Relaxed crystal structures

RbFe(CO3)2 (R-3), relaxed in r2SCAN+U:
{"group": "R-3", "cell": {"a": 4.865, "c": 19.134}, "sites": [["Rb", "3a", 0, 0, 0], ["Fe", "3b", 0, 0, 0.5], ["C", "6c", 0, 0, 0.2254], ["O", "18f", 0.0452, 0.4369, 0.8941]]}

RbFeRh2O6 (R-3), relaxed in r2SCAN+U:
{"group": "R-3", "cell": {"a": 5.241, "c": 20.263}, "sites": [["Rb", "3a", 0, 0, 0], ["Fe", "3b", 0, 0, 0.5], ["Rh", "6c", 0, 0, 0.1687], ["O", "18f", 0.328, -0.0026, 0.118]]}

Ca2FeTcO6 (R-3), relaxed in r2SCAN+U:
{"group": "R-3", "cell": {"a": 5.478, "c": 13.188}, "sites": [["Fe", "3a", 0, 0, 0], ["Tc", "3b", 0, 0, 0.5], ["Ca", "6c", 0, 0, 0.2506], ["O", "18f", 0.5734, -0.0067, 0.2495]]}

Ca2FeMoO6 (P-1), relaxed in r2SCAN+U:
{"group": "P-1", "cell": {"a": 5.462, "b": 5.49, "c": 9.449, "alpha": 73.81, "beta": 73.5, "gamma": 60.22}, "sites": [["Ca", "2i", 0.1364, 0.1319, 0.6185], ["Ca", "2i", 0.3634, 0.3679, 0.886], ["Fe", "2i", 0.2583, 0.2516, 0.2491], ["Mo", "1a", 0, 0, 0], ["Mo", "1h", 0.5, 0.5, 0.5], ["O", "2i", 0.064, 0.0808, 0.1658], ["O", "2i", 0.0935, 0.601, 0.1013], ["O", "2i", 0.1132, 0.5941, 0.5949], ["O", "2i", 0.3902, 0.9047, 0.4051], ["O", "2i", 0.4032, 0.9059, 0.9021], ["O", "2i", 0.4213, 0.4293, 0.3261]]}

FeRu(BO3)2 (R-3), relaxed in r2SCAN+U:
{"group": "R-3", "cell": {"a": 4.659, "c": 14.565}, "sites": [["Ru", "3a", 0, 0, 0], ["Fe", "3b", 0, 0, 0.5], ["B", "6c", 0, 0, 0.2505], ["O", "18f", 0.2938, -0.0032, 0.2498]]}
